Relaxed structures from a DFT study of Be on Al's site at the inversion domain boundary of the type IDB* on (10-10) in AlN (P63mc)

They can include metastable forms and reference structures, such as a clean host or a free molecule. Learned potentials proposed many of the starting structures, and made any amorphous part.

A guest at one site (Al167BeN168, charge -1), relaxed in r2SCAN:
336
Lattice="9.3213 0 0 0 9.9579 0 0 0 37.7299" pbc="T T T"
N 0.005 3.047 0.874
N 3.101 3.047 0.874
N 6.214 3.047 0.868
Al 0.008 4.947 0.883
Al 3.098 4.947 0.883
Al 6.214 4.945 0.878
N 3.11 8.026 0.866
N 6.214 8.022 0.866
N 9.317 8.026 0.866
Al 0.023 9.929 0.914
Al 3.083 9.929 0.914
Al 6.214 9.924 0.882
N 1.553 0.537 1.814
N 4.663 0.559 1.759
N 7.764 0.559 1.759
Al 1.553 2.414 1.795
Al 4.657 2.454 1.77
Al 7.771 2.454 1.77
N 4.66 5.535 1.763
N 7.768 5.535 1.763
N 1.553 5.557 1.763
Al 4.657 7.438 1.77
Al 7.771 7.438 1.77
Al 1.553 7.475 1.796
N 4.655 3.045 3.559
N 7.773 3.045 3.559
N 1.553 3.073 3.557
Al 4.652 4.948 3.563
Al 7.775 4.948 3.563
Al 1.553 4.963 3.559
N 4.664 8.025 3.555
N 7.764 8.025 3.555
N 1.553 8.072 3.558
Be 1.553 9.898 3.559
Al 4.625 9.93 3.561
Al 7.802 9.93 3.561
N 0.043 0.533 4.423
N 3.063 0.533 4.423
N 6.214 0.551 4.442
Al 0.023 2.409 4.428
Al 3.084 2.409 4.427
Al 6.214 2.445 4.437
Al 6.214 7.436 4.439
Al 0.023 7.472 4.429
Al 3.083 7.472 4.429
N 6.214 5.534 4.452
N -0.001 5.555 4.452
N 3.107 5.555 4.452
N 0.002 3.049 6.235
N 3.105 3.049 6.235
N 6.214 3.048 6.242
Al 0.001 4.94 6.234
Al 3.105 4.94 6.234
Al 6.214 4.938 6.243
N 0.001 8.029 6.248
N 3.106 8.029 6.248
N 6.214 8.027 6.244
Al 0.018 9.922 6.202
Al 3.088 9.922 6.202
Al 6.214 9.919 6.234
N 1.553 0.543 7.117
N 4.654 0.538 7.105
N 7.774 0.538 7.105
Al 1.553 2.459 7.094
Al 4.655 2.456 7.09
Al 7.773 2.456 7.09
N 1.553 5.519 7.116
N 4.66 5.52 7.115
N 7.768 5.52 7.115
Al 1.553 7.443 7.098
Al 4.656 7.444 7.097
Al 7.771 7.444 7.097
Al 1.553 0.636 8.979
Al 4.658 0.634 8.974
Al 7.77 0.634 8.974
N 1.553 2.558 8.991
N 4.659 2.555 8.986
N 7.768 2.555 8.986
Al 1.553 5.615 8.983
Al 4.66 5.616 8.983
Al 7.768 5.616 8.983
N 1.553 7.534 8.994
N 4.66 7.535 8.992
N 7.767 7.535 8.992
Al -0.001 3.14 9.84
Al 3.107 3.14 9.84
Al 6.214 3.138 9.838
Al 0 8.121 9.842
Al 3.106 8.121 9.842
Al 6.214 8.121 9.842
N 0 0.052 9.864
N 3.107 0.052 9.864
N 6.214 0.053 9.86
N 3.107 5.031 9.865
N 6.214 5.03 9.864
N 9.32 5.031 9.865
Al -0.001 0.653 11.648
Al 3.107 0.653 11.648
Al 6.214 0.653 11.646
Al -0.001 5.632 11.65
Al 3.107 5.632 11.65
Al 6.214 5.631 11.649
N -0.001 2.551 11.655
N 3.107 2.551 11.655
N 6.214 2.55 11.654
N -0.001 7.529 11.657
N 3.107 7.529 11.657
N 6.214 7.529 11.656
Al 1.553 3.139 12.54
Al 4.661 3.139 12.54
Al 7.767 3.139 12.54
Al 1.553 8.118 12.541
Al 4.66 8.118 12.541
Al 7.767 8.118 12.541
N 1.553 0.062 12.553
N 4.661 0.062 12.552
N 7.767 0.062 12.552
N 1.553 5.04 12.553
N 4.661 5.04 12.553
N 7.767 5.04 12.553
Al 1.553 0.653 14.338
Al 4.661 0.652 14.338
Al 7.767 0.652 14.338
N 1.553 2.553 14.347
N 4.66 2.553 14.346
N 7.767 2.553 14.346
Al 1.553 5.631 14.339
Al 4.66 5.631 14.339
Al 7.767 5.631 14.339
N 1.553 7.531 14.347
N 4.66 7.531 14.347
N 7.767 7.531 14.347
N -0.001 0.063 15.244
N 3.107 0.063 15.244
N 6.214 0.063 15.244
Al -0.001 3.142 15.236
Al 3.107 3.142 15.236
Al 6.214 3.142 15.236
N -0.001 5.042 15.244
N 3.107 5.042 15.244
N 6.214 5.042 15.245
Al 0 8.121 15.236
Al 3.107 8.121 15.236
Al 6.214 8.121 15.236
Al 0 0.653 17.032
Al 3.107 0.653 17.032
Al 6.214 0.653 17.032
N 0 2.553 17.038
N 3.107 2.553 17.038
N 6.214 2.553 17.038
Al 0 5.632 17.033
Al 3.107 5.632 17.033
Al 6.214 5.632 17.033
N 0 7.532 17.038
N 3.107 7.532 17.038
N 6.214 7.532 17.038
N 1.553 0.064 17.936
N 4.66 0.064 17.936
N 7.767 0.064 17.936
Al 1.553 3.143 17.931
Al 4.66 3.143 17.931
Al 7.767 3.143 17.931
N 1.553 5.043 17.936
N 4.66 5.043 17.936
N 7.767 5.043 17.936
Al 1.553 8.122 17.931
Al 4.66 8.122 17.931
Al 7.767 8.122 17.931
Al 1.553 0.653 19.727
Al 4.66 0.653 19.727
Al 7.767 0.653 19.727
N 1.553 2.553 19.729
N 4.66 2.553 19.729
N 7.767 2.553 19.729
Al 1.553 5.632 19.727
Al 4.66 5.632 19.727
Al 7.767 5.632 19.727
N 1.553 7.532 19.729
N 4.66 7.532 19.729
N 7.767 7.532 19.729
N 0 0.064 20.627
N 3.107 0.064 20.627
N 6.214 0.064 20.627
Al 0 3.142 20.624
Al 3.107 3.142 20.624
Al 6.214 3.142 20.624
N 0 5.042 20.627
N 3.107 5.042 20.627
N 6.214 5.042 20.627
Al 0 8.121 20.625
Al 3.107 8.121 20.625
Al 6.214 8.121 20.625
Al 0 0.65 22.423
Al 3.107 0.65 22.423
Al 6.214 0.65 22.423
N 0 2.552 22.421
N 3.107 2.552 22.421
N 6.214 2.552 22.421
Al 0 5.629 22.423
Al 3.107 5.629 22.423
Al 6.214 5.629 22.423
N 0 7.531 22.421
N 3.107 7.531 22.421
N 6.214 7.531 22.421
N 1.553 0.062 23.319
N 4.66 0.062 23.319
N 7.767 0.062 23.319
Al 1.553 3.143 23.314
Al 4.66 3.143 23.314
Al 7.767 3.143 23.314
N 1.553 5.041 23.319
N 4.66 5.041 23.319
N 7.767 5.041 23.319
Al 1.553 8.122 23.314
Al 4.66 8.122 23.314
Al 7.767 8.122 23.314
Al 1.553 0.652 25.123
Al 4.66 0.652 25.123
Al 7.767 0.652 25.123
N 1.553 2.542 25.109
N 4.66 2.542 25.109
N 7.767 2.542 25.109
Al 1.553 5.631 25.123
Al 4.66 5.631 25.123
Al 7.767 5.631 25.123
N 1.553 7.521 25.109
N 4.66 7.521 25.109
N 7.767 7.521 25.109
N 0 0.068 25.985
N 3.107 0.068 25.985
N 6.214 0.068 25.985
Al 0 3.126 25.983
Al 3.107 3.126 25.983
Al 6.214 3.126 25.983
N 0 5.047 25.985
N 3.107 5.047 25.985
N 6.214 5.047 25.985
Al 0 8.106 25.983
Al 3.107 8.106 25.983
Al 6.214 8.106 25.983
N 0 3.026 27.859
N 3.107 3.026 27.859
N 6.214 3.026 27.859
Al 0 4.947 27.871
Al 3.107 4.947 27.871
Al 6.214 4.947 27.871
N 0 8.005 27.859
N 3.107 8.005 27.859
N 6.214 8.005 27.859
Al 0 9.926 27.872
Al 3.107 9.926 27.872
Al 6.214 9.926 27.872
N 1.553 0.553 28.735
N 4.66 0.553 28.736
N 7.767 0.553 28.736
Al 1.553 2.444 28.732
Al 4.66 2.444 28.732
Al 7.767 2.444 28.732
N 1.553 5.532 28.735
N 4.66 5.532 28.735
N 7.767 5.532 28.735
Al 1.553 7.423 28.731
Al 4.66 7.423 28.731
Al 7.767 7.423 28.731
N 1.553 3.036 30.525
N 4.66 3.036 30.526
N 7.767 3.036 30.526
Al 1.553 4.934 30.54
Al 4.66 4.934 30.54
Al 7.767 4.934 30.54
N 1.553 8.015 30.525
N 4.66 8.015 30.525
N 7.767 8.015 30.525
Al 1.553 9.913 30.541
Al 4.66 9.913 30.541
Al 7.767 9.913 30.541
N 0 0.547 31.424
N 3.107 0.547 31.424
N 6.214 0.547 31.425
Al 0 2.449 31.431
Al 3.107 2.449 31.431
Al 6.214 2.449 31.432
N 0 5.526 31.423
N 3.107 5.526 31.423
N 6.214 5.526 31.423
Al 0 7.428 31.431
Al 3.107 7.428 31.431
Al 6.214 7.428 31.431
N 0 3.038 33.217
N 3.107 3.038 33.217
N 6.214 3.038 33.218
Al 0 4.938 33.229
Al 3.107 4.938 33.229
Al 6.214 4.938 33.229
N 0 8.017 33.216
N 3.107 8.017 33.216
N 6.214 8.017 33.216
Al 0 9.917 33.231
Al 3.106 9.917 33.231
Al 6.214 9.917 33.233
N 1.553 0.55 34.117
N 4.659 0.55 34.117
N 7.768 0.55 34.117
Al 1.553 2.45 34.128
Al 4.659 2.449 34.128
Al 7.768 2.449 34.128
N 1.553 5.529 34.113
N 4.66 5.529 34.113
N 7.768 5.529 34.113
Al 1.553 7.43 34.126
Al 4.66 7.43 34.126
Al 7.768 7.43 34.126
N 1.553 3.042 35.909
N 4.659 3.041 35.91
N 7.769 3.041 35.91
Al 1.553 4.942 35.921
Al 4.659 4.941 35.921
Al 7.769 4.941 35.921
N 1.553 8.021 35.907
N 4.66 8.02 35.907
N 7.768 8.02 35.907
Al 1.553 9.922 35.93
Al 4.656 9.921 35.928
Al 7.772 9.921 35.928
N 0.001 0.552 36.814
N 3.105 0.552 36.814
N 6.214 0.553 36.803
Al 0.003 2.45 36.824
Al 3.104 2.45 36.824
Al 6.214 2.452 36.817
N 0 5.533 36.804
N 3.106 5.533 36.804
N 6.214 5.533 36.802
Al 0.001 7.435 36.821
Al 3.105 7.435 36.821
Al 6.214 7.433 36.814

A guest at one site (Al167BeN168, charge -1), relaxed in r2SCAN:
336
Lattice="9.3213 0 0 0 9.9579 0 0 0 37.7299" pbc="T T T"
N 3.101 3.048 0.869
N 6.219 3.048 0.869
N -0.001 3.076 0.867
Al 3.098 4.949 0.871
Al 6.222 4.949 0.871
Al -0.001 4.964 0.867
N 3.11 8.028 0.864
N 6.21 8.028 0.864
N -0.001 8.074 0.867
Be -0.001 9.899 0.867
Al 3.071 9.932 0.869
Al 6.249 9.932 0.869
N 1.51 0.536 1.733
N 7.81 0.536 1.733
Al 1.53 2.414 1.742
Al 7.79 2.414 1.742
Al 1.529 7.477 1.743
Al 7.791 7.477 1.743
N 4.66 0.554 1.752
Al 4.66 2.45 1.752
N 4.66 5.537 1.761
N 1.553 5.558 1.761
N 7.767 5.558 1.761
Al 4.66 7.441 1.752
N 1.551 3.046 3.547
N 7.769 3.046 3.547
Al 1.551 4.947 3.538
Al 4.66 4.945 3.547
Al 7.769 4.947 3.538
Al 1.534 9.929 3.508
Al 4.66 9.927 3.538
Al 7.786 9.929 3.508
N 4.66 3.045 3.554
N 1.552 8.025 3.56
N 4.66 8.023 3.555
N 7.768 8.025 3.56
N 3.1 0.551 4.441
N 6.22 0.551 4.441
Al -0.001 2.449 4.429
Al 3.101 2.446 4.426
Al 6.219 2.446 4.426
Al -0.001 7.432 4.432
Al 3.103 7.432 4.43
Al 6.217 7.432 4.43
N -0.001 0.556 4.454
N -0.001 5.532 4.451
N 3.106 5.532 4.45
N 6.214 5.532 4.45
N -0.001 3.047 6.242
N 3.106 3.045 6.239
N 6.214 3.045 6.239
Al -0.001 4.936 6.237
Al 3.106 4.935 6.237
Al 6.214 4.935 6.237
N -0.001 8.024 6.245
N 3.107 8.024 6.242
N 6.213 8.024 6.242
Al -0.001 9.915 6.233
Al 3.104 9.915 6.229
Al 6.216 9.915 6.229
N 1.553 0.537 7.115
N 4.66 0.536 7.11
N 7.767 0.537 7.115
Al 1.553 2.457 7.096
Al 4.66 2.456 7.093
Al 7.767 2.457 7.096
N 1.553 5.517 7.116
N 4.66 5.516 7.115
N 7.767 5.517 7.116
Al 1.553 7.438 7.098
Al 4.66 7.438 7.097
Al 7.767 7.438 7.098
Al 1.553 0.635 8.984
Al 4.66 0.635 8.981
Al 7.767 0.635 8.984
N 1.553 2.556 8.99
N 4.66 2.555 8.988
N 7.767 2.556 8.99
Al 1.553 5.615 8.986
Al 4.66 5.615 8.985
Al 7.767 5.615 8.986
N 1.553 7.534 8.992
N 4.66 7.534 8.991
N 7.767 7.534 8.992
Al -0.001 3.139 9.844
Al 3.107 3.139 9.844
Al 6.213 3.139 9.844
Al -0.001 8.119 9.845
Al 3.107 8.119 9.845
Al 6.213 8.119 9.845
N -0.001 0.051 9.865
N 3.107 0.051 9.865
N 6.213 0.051 9.865
N -0.001 5.03 9.866
N 3.107 5.03 9.866
N 6.213 5.03 9.866
Al -0.001 0.652 11.653
Al 3.107 0.652 11.652
Al 6.213 0.652 11.652
N -0.001 2.55 11.656
N 3.107 2.55 11.656
N 6.213 2.55 11.656
Al -0.001 5.631 11.653
Al 3.107 5.631 11.653
Al 6.213 5.631 11.653
N -0.001 7.529 11.657
N 3.107 7.529 11.657
N 6.213 7.529 11.657
Al 1.553 3.138 12.544
Al 4.66 3.138 12.544
Al 7.767 3.138 12.544
Al 1.553 8.117 12.545
Al 4.66 8.117 12.545
Al 7.767 8.117 12.545
N 1.553 0.061 12.554
N 4.66 0.061 12.554
N 7.767 0.061 12.554
N 1.553 5.04 12.554
N 4.66 5.04 12.554
N 7.767 5.04 12.554
Al 1.553 0.651 14.342
Al 4.66 0.651 14.342
Al 7.767 0.651 14.342
N 1.553 2.552 14.347
N 4.66 2.552 14.348
N 7.767 2.552 14.347
Al 1.553 5.63 14.343
Al 4.66 5.63 14.343
Al 7.767 5.63 14.343
N 1.553 7.531 14.348
N 4.66 7.531 14.348
N 7.767 7.531 14.348
N -0.001 0.062 15.245
N 3.106 0.062 15.245
N 6.214 0.062 15.245
Al -0.001 3.141 15.24
Al 3.106 3.141 15.24
Al 6.214 3.141 15.24
N -0.001 5.041 15.245
N 3.106 5.041 15.246
N 6.214 5.041 15.246
Al -0.001 8.12 15.24
Al 3.106 8.12 15.24
Al 6.214 8.12 15.24
Al -0.001 0.652 17.036
Al 3.106 0.652 17.036
Al 6.214 0.652 17.036
N -0.001 2.552 17.039
N 3.106 2.552 17.039
N 6.214 2.552 17.039
Al -0.001 5.631 17.036
Al 3.106 5.631 17.036
Al 6.214 5.631 17.036
N -0.001 7.531 17.039
N 3.106 7.531 17.039
N 6.214 7.531 17.039
N 1.553 0.063 17.937
N 4.66 0.063 17.937
N 7.767 0.063 17.937
Al 1.553 3.141 17.935
Al 4.66 3.141 17.935
Al 7.767 3.141 17.935
N 1.553 5.042 17.937
N 4.66 5.042 17.937
N 7.767 5.042 17.937
Al 1.553 8.12 17.935
Al 4.66 8.12 17.935
Al 7.767 8.12 17.935
Al 1.553 0.651 19.731
Al 4.66 0.651 19.731
Al 7.767 0.651 19.731
N 1.553 2.552 19.73
N 4.66 2.552 19.73
N 7.767 2.552 19.73
Al 1.553 5.63 19.731
Al 4.66 5.63 19.731
Al 7.767 5.63 19.731
N 1.553 7.531 19.73
N 4.66 7.531 19.73
N 7.767 7.531 19.73
N -0.001 0.062 20.628
N 3.106 0.062 20.628
N 6.214 0.062 20.628
Al -0.001 3.141 20.628
Al 3.106 3.141 20.628
Al 6.214 3.141 20.628
N -0.001 5.041 20.628
N 3.106 5.041 20.628
N 6.214 5.041 20.628
Al -0.001 8.12 20.628
Al 3.106 8.12 20.628
Al 6.214 8.12 20.628
Al -0.001 0.649 22.427
Al 3.106 0.649 22.427
Al 6.214 0.649 22.427
N -0.001 2.55 22.422
N 3.106 2.55 22.422
N 6.214 2.55 22.422
Al -0.001 5.628 22.427
Al 3.106 5.628 22.427
Al 6.214 5.628 22.427
N -0.001 7.529 22.422
N 3.106 7.529 22.422
N 6.214 7.529 22.422
N 1.553 0.061 23.32
N 4.66 0.061 23.32
N 7.767 0.061 23.32
Al 1.553 3.142 23.318
Al 4.66 3.142 23.318
Al 7.767 3.142 23.318
N 1.553 5.039 23.32
N 4.66 5.039 23.32
N 7.767 5.039 23.32
Al 1.553 8.121 23.318
Al 4.66 8.121 23.318
Al 7.767 8.121 23.318
Al 1.553 0.65 25.127
Al 4.66 0.65 25.127
Al 7.767 0.65 25.127
N 1.553 2.541 25.11
N 4.66 2.541 25.11
N 7.767 2.541 25.11
Al 1.553 5.629 25.127
Al 4.66 5.629 25.127
Al 7.767 5.629 25.127
N 1.553 7.52 25.11
N 4.66 7.52 25.11
N 7.767 7.52 25.11
N -0.001 0.067 25.986
N 3.107 0.067 25.986
N 6.214 0.067 25.986
Al -0.001 3.125 25.986
Al 3.107 3.125 25.987
Al 6.214 3.125 25.987
N -0.001 5.045 25.986
N 3.106 5.045 25.986
N 6.214 5.045 25.986
Al -0.001 8.104 25.986
Al 3.106 8.104 25.987
Al 6.214 8.104 25.987
N -0.001 3.025 27.86
N 3.107 3.025 27.86
N 6.213 3.025 27.86
Al -0.001 4.946 27.874
Al 3.107 4.946 27.875
Al 6.214 4.946 27.875
N -0.001 8.004 27.86
N 3.107 8.004 27.86
N 6.214 8.004 27.86
Al -0.001 9.925 27.875
Al 3.107 9.925 27.876
Al 6.213 9.925 27.876
N 1.553 0.553 28.736
N 4.66 0.553 28.737
N 7.767 0.553 28.736
Al 1.553 2.443 28.736
Al 4.66 2.443 28.736
Al 7.767 2.443 28.736
N 1.553 5.532 28.735
N 4.66 5.532 28.735
N 7.767 5.532 28.735
Al 1.553 7.423 28.735
Al 4.66 7.423 28.735
Al 7.767 7.423 28.735
N 1.553 3.037 30.526
N 4.66 3.037 30.527
N 7.767 3.037 30.526
Al 1.553 4.935 30.543
Al 4.66 4.934 30.543
Al 7.767 4.935 30.543
N 1.553 8.016 30.525
N 4.66 8.016 30.526
N 7.767 8.016 30.525
Al 1.552 9.914 30.545
Al 4.66 9.914 30.547
Al 7.768 9.914 30.545
N -0.001 0.549 31.426
N 3.106 0.549 31.426
N 6.215 0.549 31.426
Al 3.106 2.45 31.436
Al 6.215 2.45 31.436
Al -0.001 2.45 31.436
N -0.001 5.529 31.422
N 3.106 5.528 31.423
N 6.214 5.528 31.423
Al -0.001 7.431 31.434
Al 3.106 7.43 31.434
Al 6.214 7.43 31.434
N -0.001 3.042 33.218
N 3.105 3.041 33.219
N 6.215 3.041 33.219
Al -0.001 4.942 33.231
Al 3.105 4.941 33.231
Al 6.215 4.941 33.231
N -0.001 8.021 33.216
N 3.106 8.02 33.216
N 6.214 8.02 33.216
Al -0.001 9.922 33.24
Al 3.102 9.921 33.238
Al 6.218 9.921 33.238
N 1.551 0.553 34.124
N 4.66 0.554 34.113
N 7.769 0.553 34.124
Al 1.55 2.451 34.134
Al 4.66 2.452 34.126
Al 7.77 2.451 34.134
N 1.553 5.534 34.113
N 4.66 5.533 34.112
N 7.767 5.534 34.113
Al 1.552 7.436 34.13
Al 4.66 7.434 34.124
Al 7.768 7.436 34.13
N 1.547 3.048 35.913
N 4.66 3.048 35.907
N 7.773 3.048 35.913
Al 1.544 4.948 35.922
Al 4.66 4.946 35.918
Al 7.776 4.948 35.922
N 1.556 8.027 35.905
N 4.66 8.023 35.905
N 7.763 8.027 35.905
Al 4.66 9.925 35.921
Al 1.529 9.93 35.953
Al 7.791 9.93 35.953
N 3.11 0.561 36.799
N 6.21 0.561 36.799
Al -0.001 2.415 36.836
Al 3.103 2.456 36.81
Al 6.217 2.455 36.81
N 3.106 5.537 36.802
N 6.214 5.537 36.802
N -0.001 5.559 36.802
Al 3.103 7.44 36.809
Al 6.217 7.44 36.809
Al -0.001 7.477 36.836
N -0.001 0.538 36.854

A guest at one site (Al167BeN168, charge -1), relaxed in r2SCAN:
336
Lattice="9.3213 0 0 0 9.9579 0 0 0 37.7299" pbc="T T T"
N 0 3.04 0.865
N 3.107 3.04 0.865
N 6.214 3.04 0.865
Al 0 4.941 0.869
Al 3.107 4.941 0.869
Al 6.214 4.941 0.869
N 0 8.019 0.865
N 3.107 8.019 0.865
N 6.214 8.019 0.865
Al 0 9.92 0.869
Al 3.107 9.92 0.869
Al 6.214 9.92 0.869
N 1.554 0.551 1.763
N 4.661 0.551 1.763
N 7.768 0.551 1.763
Al 1.554 2.451 1.766
Al 4.661 2.451 1.766
Al 7.768 2.451 1.766
N 1.554 5.53 1.763
N 4.661 5.53 1.763
N 7.768 5.53 1.763
Al 1.554 7.43 1.766
Al 4.661 7.43 1.766
Al 7.768 7.43 1.766
N 1.554 3.042 3.556
N 4.661 3.042 3.556
N 7.768 3.042 3.556
Al 1.554 4.943 3.564
Al 4.661 4.943 3.564
Al 7.768 4.943 3.564
N 1.554 8.021 3.557
N 4.661 8.021 3.557
N 7.768 8.021 3.557
Al 1.554 9.922 3.565
Al 4.661 9.922 3.565
Al 7.768 9.922 3.565
N 0 0.553 4.454
N 3.107 0.553 4.455
N 6.214 0.553 4.455
Al 0 2.45 4.456
Al 3.107 2.45 4.456
Al 6.214 2.45 4.456
N 0 5.532 4.454
N 3.107 5.532 4.454
N 6.214 5.532 4.454
Al 0 7.429 4.456
Al 3.107 7.429 4.456
Al 6.214 7.429 4.456
N 0 3.051 6.245
N 3.107 3.051 6.245
N 6.214 3.051 6.245
N 0 8.03 6.245
N 3.107 8.03 6.245
N 6.214 8.03 6.245
Al 0 4.942 6.264
Al 3.107 4.942 6.264
Al 6.214 4.942 6.264
Al 0 9.921 6.265
Al 3.107 9.921 6.265
Al 6.214 9.921 6.265
N 1.553 0.546 7.121
N 4.661 0.546 7.122
N 7.768 0.546 7.121
Al 1.554 2.466 7.124
Al 4.661 2.466 7.124
Al 7.768 2.466 7.124
N 1.554 5.526 7.12
N 4.661 5.526 7.12
N 7.768 5.526 7.12
Al 1.554 7.446 7.124
Al 4.661 7.447 7.125
Al 7.768 7.446 7.124
Al 1.553 0.646 9.014
Al 4.661 0.646 9.015
Al 7.768 0.646 9.014
N 1.553 2.567 8.994
N 4.661 2.567 8.995
N 7.768 2.567 8.994
Al 1.553 5.624 9.011
Al 4.661 5.625 9.012
Al 7.768 5.624 9.011
N 1.553 7.545 8.995
N 4.661 7.546 8.996
N 7.768 7.545 8.995
N 0 0.059 9.872
N 3.106 0.059 9.872
N 6.215 0.059 9.872
Al 0 3.147 9.873
Al 3.107 3.147 9.872
Al 6.215 3.147 9.872
N 0 5.037 9.869
N 3.107 5.038 9.869
N 6.214 5.038 9.869
Al 0 8.127 9.874
Al 3.106 8.127 9.874
Al 6.215 8.127 9.874
Al 0 0.653 11.688
Al 3.103 0.654 11.686
Al 6.219 0.654 11.686
N 0 2.552 11.66
N 3.106 2.552 11.659
N 6.215 2.552 11.659
Al 0 5.634 11.679
Al 3.105 5.634 11.679
Al 6.216 5.634 11.679
N 0 7.53 11.661
N 3.105 7.532 11.662
N 6.216 7.532 11.662
N 1.552 0.061 12.567
N 4.661 0.061 12.556
N 7.77 0.061 12.567
Al 1.552 3.135 12.572
Al 4.661 3.137 12.566
Al 7.769 3.135 12.572
N 1.553 5.038 12.556
N 4.661 5.039 12.555
N 7.768 5.038 12.556
Al 1.551 8.121 12.576
Al 4.661 8.119 12.568
Al 7.771 8.121 12.576
N 1.557 2.545 14.349
N 4.661 2.548 14.348
N 7.764 2.545 14.349
Al 1.53 0.642 14.397
Al 4.661 0.647 14.365
Al 7.792 0.642 14.397
Al 1.545 5.624 14.366
Al 4.661 5.626 14.362
Al 7.776 5.624 14.366
N 1.548 7.524 14.356
N 4.661 7.523 14.35
N 7.773 7.524 14.356
N 3.11 0.053 15.242
N 6.211 0.053 15.242
N 0 5.013 15.245
N 3.107 5.034 15.245
N 6.215 5.034 15.245
N 0 0.076 15.297
Al 0 3.094 15.279
Al 3.104 3.131 15.253
Al 6.217 3.131 15.253
Al 3.103 8.116 15.253
Al 6.218 8.116 15.253
Al 0 8.156 15.279
Al 3.072 0.639 17.043
Al 6.249 0.639 17.043
Be 0 0.672 17.04
N 0 2.496 17.04
N 3.11 2.543 17.037
N 6.211 2.543 17.037
Al 0 5.607 17.04
Al 3.099 5.622 17.045
Al 6.222 5.622 17.045
N 0 7.495 17.04
N 3.101 7.523 17.042
N 6.22 7.523 17.042
N 1.511 0.076 17.906
N 4.661 0.058 17.925
N 7.811 0.076 17.906
Al 1.53 3.093 17.917
Al 4.661 3.129 17.926
Al 7.792 3.093 17.917
N 1.554 5.012 17.934
N 4.661 5.033 17.934
N 7.767 5.012 17.934
Al 4.661 8.119 17.926
Al 1.531 8.156 17.916
Al 7.79 8.156 17.916
Al 1.535 0.641 19.68
Al 4.661 0.644 19.71
Al 7.787 0.641 19.68
N 1.553 2.544 19.733
N 4.661 2.546 19.728
N 7.769 2.544 19.733
Al 1.552 5.623 19.71
Al 4.661 5.625 19.719
Al 7.769 5.623 19.71
N 1.552 7.524 19.721
N 4.661 7.525 19.727
N 7.77 7.524 19.721
N 0 0.055 20.627
N 3.101 0.06 20.614
N 6.22 0.06 20.614
Al 0 3.134 20.609
Al 3.103 3.134 20.608
Al 6.218 3.134 20.608
N 0 5.036 20.624
N 3.107 5.036 20.623
N 6.215 5.036 20.623
Al 0 8.117 20.607
Al 3.102 8.121 20.604
Al 6.219 8.121 20.604
Al 0 0.649 22.401
Al 3.104 0.649 22.397
Al 6.217 0.649 22.397
N 0 2.551 22.42
N 3.107 2.551 22.418
N 6.214 2.551 22.418
Al 0 5.628 22.405
Al 3.106 5.629 22.405
Al 6.215 5.629 22.405
N 0 7.528 22.418
N 3.106 7.53 22.415
N 6.215 7.53 22.415
N 1.554 0.064 23.314
N 4.661 0.064 23.309
N 7.768 0.064 23.314
Al 1.554 3.144 23.296
Al 4.661 3.144 23.295
Al 7.768 3.144 23.296
N 1.554 5.042 23.315
N 4.661 5.043 23.314
N 7.767 5.042 23.315
Al 1.553 8.125 23.295
Al 4.661 8.125 23.292
Al 7.768 8.125 23.295
Al 1.554 0.658 25.102
Al 4.661 0.658 25.1
Al 7.767 0.658 25.102
N 1.554 2.549 25.107
N 4.661 2.549 25.105
N 7.767 2.549 25.107
Al 1.554 5.637 25.104
Al 4.661 5.638 25.103
Al 7.768 5.637 25.104
N 1.554 7.527 25.105
N 4.661 7.528 25.103
N 7.768 7.527 25.105
N 0 0.077 25.98
N 3.108 0.077 25.979
N 6.214 0.077 25.979
Al 0 3.135 25.964
Al 3.107 3.135 25.964
Al 6.214 3.135 25.964
N 0 5.056 25.981
N 3.107 5.056 25.98
N 6.214 5.056 25.98
Al 0 8.114 25.964
Al 3.107 8.114 25.963
Al 6.214 8.114 25.963
N 0 3.036 27.855
N 3.107 3.036 27.855
N 6.214 3.036 27.855
Al 0 4.957 27.852
Al 3.107 4.957 27.852
Al 6.214 4.957 27.852
N 0 8.015 27.854
N 3.107 8.015 27.854
N 6.214 8.015 27.854
Al 0 9.936 27.852
Al 3.107 9.936 27.851
Al 6.214 9.936 27.851
N 1.554 0.562 28.73
N 4.661 0.562 28.73
N 7.768 0.562 28.73
Al 1.554 2.452 28.712
Al 4.661 2.452 28.712
Al 7.768 2.452 28.712
N 1.554 5.541 28.73
N 4.661 5.541 28.731
N 7.768 5.541 28.73
Al 1.554 7.432 28.712
Al 4.661 7.432 28.712
Al 7.768 7.432 28.712
N 1.554 3.042 30.521
N 4.661 3.042 30.521
N 7.768 3.042 30.521
Al 1.554 4.94 30.52
Al 4.661 4.94 30.521
Al 7.768 4.94 30.52
N 1.554 8.021 30.521
N 4.661 8.021 30.521
N 7.768 8.021 30.521
Al 1.554 9.919 30.52
Al 4.661 9.919 30.52
Al 7.768 9.919 30.52
N 0 0.552 31.418
N 3.107 0.552 31.419
N 6.214 0.552 31.419
Al 0 2.454 31.412
Al 3.107 2.454 31.412
Al 6.214 2.454 31.412
N 0 5.531 31.419
N 3.107 5.531 31.419
N 6.214 5.531 31.419
Al 0 7.433 31.412
Al 3.107 7.433 31.412
Al 6.214 7.433 31.412
N 0 3.04 33.212
N 3.107 3.04 33.212
N 6.214 3.04 33.212
Al 0 4.941 33.21
Al 3.107 4.941 33.21
Al 6.214 4.941 33.21
N 0 8.019 33.212
N 3.107 8.019 33.212
N 6.214 8.019 33.212
Al 0 9.92 33.21
Al 3.107 9.92 33.21
Al 6.214 9.92 33.21
N 1.554 0.551 34.11
N 4.661 0.551 34.11
N 7.768 0.551 34.11
Al 1.554 2.451 34.108
Al 4.661 2.451 34.108
Al 7.768 2.451 34.108
N 1.554 5.53 34.11
N 4.661 5.53 34.11
N 7.768 5.53 34.11
Al 1.554 7.43 34.107
Al 4.661 7.43 34.107
Al 7.768 7.43 34.107
N 1.554 3.04 35.904
N 4.661 3.04 35.904
N 7.768 3.04 35.904
Al 1.554 4.94 35.904
Al 4.661 4.94 35.904
Al 7.768 4.94 35.904
N 1.554 8.019 35.903
N 4.661 8.019 35.903
N 7.768 8.019 35.903
Al 1.554 9.919 35.904
Al 4.661 9.919 35.904
Al 7.768 9.919 35.904
N 0 0.55 36.802
N 3.107 0.55 36.802
N 6.214 0.55 36.802
Al 0 2.451 36.802
Al 3.107 2.451 36.802
Al 6.214 2.451 36.802
N 0 5.529 36.802
N 3.107 5.529 36.801
N 6.214 5.529 36.801
Al 0 7.43 36.802
Al 3.107 7.43 36.802
Al 6.214 7.43 36.802
